Relaxed structures from a DFT study of a free-standing (010) film of 6 cation layers cut from antipolar orthorhombic (Pbca) ZrO2; indexed on a 10.1 × 5.3 × 5.1 Å cell, bare

They can include metastable forms, forms that only their symmetry keeps from distorting, and reference structures, such as a clean host or a free molecule. Many lattices were held, and may come from another functional. Learned potentials proposed many of the starting structures, and made any amorphous part.

A film (48 O and 24 Zr atoms), relaxed in r2SCAN+rVV10:
72
Lattice="5.0853 0 0 0 10.0684 0 0 0 29.2" pbc="T T F"
O 2.477 4.927 6.99
O 0.076 9.962 6.99
O 2.457 2.169 7.057
O 0.098 7.204 7.057
Zr 1.235 1.043 8.06
Zr 1.32 6.077 8.061
Zr 3.302 3.553 8.173
Zr 4.339 8.587 8.173
O 4.767 2.195 8.765
O 2.874 7.229 8.766
O 4.964 4.86 9.15
O 2.677 9.895 9.148
O 2.408 4.881 9.567
O 0.148 9.916 9.567
O 2.217 2.375 9.743
O 0.339 7.41 9.743
Zr 3.854 1.15 10.415
Zr 3.787 6.184 10.415
Zr 1.185 3.863 10.861
Zr 1.371 8.898 10.86
O 4.46 2.908 11.353
O 3.182 7.942 11.353
O 0.036 0.225 11.972
O 2.576 0.265 11.978
O 2.52 5.259 11.972
O 5.066 5.299 11.979
O 1.894 2.896 12.57
O 0.663 7.93 12.569
Zr 3.791 3.886 13.097
Zr 3.851 8.921 13.096
Zr 1.256 1.167 13.465
Zr 1.301 6.201 13.466
O 4.433 2.13 13.961
O 3.21 7.164 13.961
O 0.018 4.806 14.509
O 2.539 9.841 14.509
O 2.56 4.806 14.691
O 5.081 9.84 14.691
O 1.89 2.131 15.24
O 0.667 7.165 15.24
Zr 3.798 1.168 15.735
Zr 3.844 6.202 15.735
Zr 1.248 3.887 16.104
Zr 1.308 8.922 16.104
O 4.436 2.897 16.631
O 3.206 7.932 16.631
O 2.579 0.227 17.228
O 0.033 0.268 17.222
O 2.524 5.302 17.222
O 5.064 5.261 17.228
O 1.918 2.911 17.847
O 0.639 7.945 17.847
Zr 3.728 3.866 18.34
Zr 3.914 8.901 18.34
Zr 1.312 1.154 18.786
Zr 1.245 6.188 18.785
O 4.761 2.38 19.457
O 2.881 7.415 19.458
O 4.95 4.886 19.634
O 2.692 9.921 19.633
O 2.421 4.866 20.052
O 0.136 9.9 20.053
O 2.225 2.201 20.435
O 0.332 7.235 20.434
Zr 0.76 3.56 21.028
Zr 1.797 8.594 21.027
Zr 3.778 1.05 21.141
Zr 3.864 6.084 21.14
O 4.999 2.178 22.145
O 2.643 7.212 22.145
O 5.023 4.936 22.21
O 2.618 9.97 22.21

A film (48 O and 24 Zr atoms), relaxed in r2SCAN+rVV10:
72
Lattice="5.0853 0 0 0 10.0684 0 0 0 29.3" pbc="T T F"
O 2.471 4.905 7.021
O 0.074 9.939 7.021
O 2.455 2.148 7.089
O 0.091 7.182 7.089
Zr 1.232 1.021 8.09
Zr 1.314 6.056 8.091
Zr 3.296 3.533 8.206
Zr 4.335 8.567 8.207
O 4.763 2.175 8.795
O 2.868 7.209 8.796
O 4.958 4.842 9.184
O 2.674 9.877 9.183
O 2.402 4.861 9.597
O 0.145 9.896 9.597
O 2.211 2.357 9.777
O 0.335 7.391 9.777
Zr 3.855 1.134 10.445
Zr 3.777 6.168 10.446
Zr 1.18 3.847 10.894
Zr 1.367 8.881 10.894
O 4.454 2.895 11.383
O 3.178 7.929 11.383
O 0.041 0.218 11.998
O 2.578 0.248 12.019
O 2.507 5.252 11.998
O 5.054 5.282 12.02
O 1.895 2.882 12.603
O 0.652 7.916 12.603
Zr 3.783 3.878 13.132
Zr 3.849 8.913 13.132
Zr 1.264 1.15 13.499
Zr 1.283 6.184 13.499
O 4.45 2.124 13.992
O 3.182 7.159 13.992
O 0.001 4.811 14.565
O 2.546 9.846 14.565
O 2.543 4.792 14.684
O 0.004 9.826 14.685
O 1.906 2.123 15.289
O 0.641 7.157 15.289
Zr 3.836 1.174 15.764
Zr 3.796 6.208 15.764
Zr 1.254 3.868 16.129
Zr 1.294 8.903 16.129
O 4.448 2.925 16.624
O 3.185 7.959 16.624
O 0.073 0.267 17.175
O 2.474 5.301 17.175
O 2.608 0.222 17.346
O 5.024 5.257 17.347
O 1.96 2.915 17.91
O 0.587 7.949 17.91
Zr 3.787 3.891 18.419
Zr 3.846 8.925 18.419
Zr 1.384 1.16 18.777
Zr 1.164 6.194 18.777
O 4.682 2.239 19.315
O 2.951 7.273 19.314
O 2.455 4.853 19.767
O 0.093 9.887 19.767
O 4.985 4.872 19.936
O 2.648 9.906 19.936
O 2.166 2.127 20.665
O 0.382 7.161 20.666
Zr 4.13 1.24 21.087
Zr 3.504 6.275 21.087
Zr 1.264 3.823 21.248
Zr 1.284 8.857 21.248
O 4.758 2.867 21.997
O 2.876 7.902 21.997
O 0.151 0.007 22.279
O 2.4 5.039 22.279

A film (48 O and 24 Zr atoms), relaxed in r2SCAN+rVV10:
72
Lattice="5.0853 0 0 0 10.0684 0 0 0 29.3" pbc="T T F"
O 4.936 5.03 7.008
O 2.688 10.064 7.008
O 2.215 2.856 7.284
O 0.324 7.89 7.284
Zr 3.801 3.814 8.039
Zr 3.825 8.849 8.039
Zr 1.586 1.232 8.199
Zr 0.954 6.266 8.199
O 4.71 2.123 8.625
O 2.916 7.158 8.625
O 2.434 4.866 9.342
O 0.107 9.9 9.342
O 4.99 4.85 9.522
O 2.636 9.885 9.522
O 2.141 2.236 9.969
O 0.401 7.27 9.969
Zr 3.931 1.157 10.505
Zr 3.695 6.192 10.505
Zr 1.24 3.883 10.863
Zr 1.302 8.917 10.863
O 4.5 2.912 11.374
O 3.127 7.947 11.374
O 0.074 0.224 11.93
O 2.468 5.258 11.929
O 2.622 0.262 12.116
O 5.005 5.296 12.116
O 1.91 2.921 12.658
O 0.633 7.955 12.658
Zr 3.791 3.872 13.159
Zr 3.837 8.906 13.159
Zr 1.306 1.169 13.52
Zr 1.236 6.204 13.52
O 4.47 2.131 13.995
O 3.159 7.165 13.995
O 5.073 4.811 14.623
O 2.556 9.846 14.623
O 2.53 4.811 14.677
O 0.013 9.845 14.677
O 1.927 2.131 15.304
O 0.617 7.165 15.305
Zr 3.849 1.169 15.78
Zr 3.78 6.204 15.78
Zr 1.249 3.872 16.14
Zr 1.295 8.906 16.14
O 4.453 2.921 16.642
O 3.176 7.955 16.642
O 0.081 0.262 17.184
O 2.463 5.296 17.184
O 2.618 0.224 17.37
O 5.012 5.258 17.371
O 1.959 2.912 17.926
O 0.586 7.946 17.926
Zr 3.784 3.882 18.437
Zr 3.846 8.917 18.436
Zr 1.39 1.157 18.795
Zr 1.154 6.191 18.795
O 4.685 2.235 19.331
O 2.946 7.27 19.331
O 2.449 4.85 19.778
O 0.096 9.884 19.778
O 4.979 4.865 19.958
O 2.652 9.9 19.957
O 2.17 2.123 20.675
O 0.377 7.156 20.676
Zr 4.132 1.231 21.101
Zr 3.5 6.265 21.101
Zr 1.261 3.814 21.261
Zr 1.285 8.848 21.261
O 4.761 2.855 22.015
O 2.872 7.891 22.015
O 2.398 5.029 22.292
O 0.151 10.064 22.292
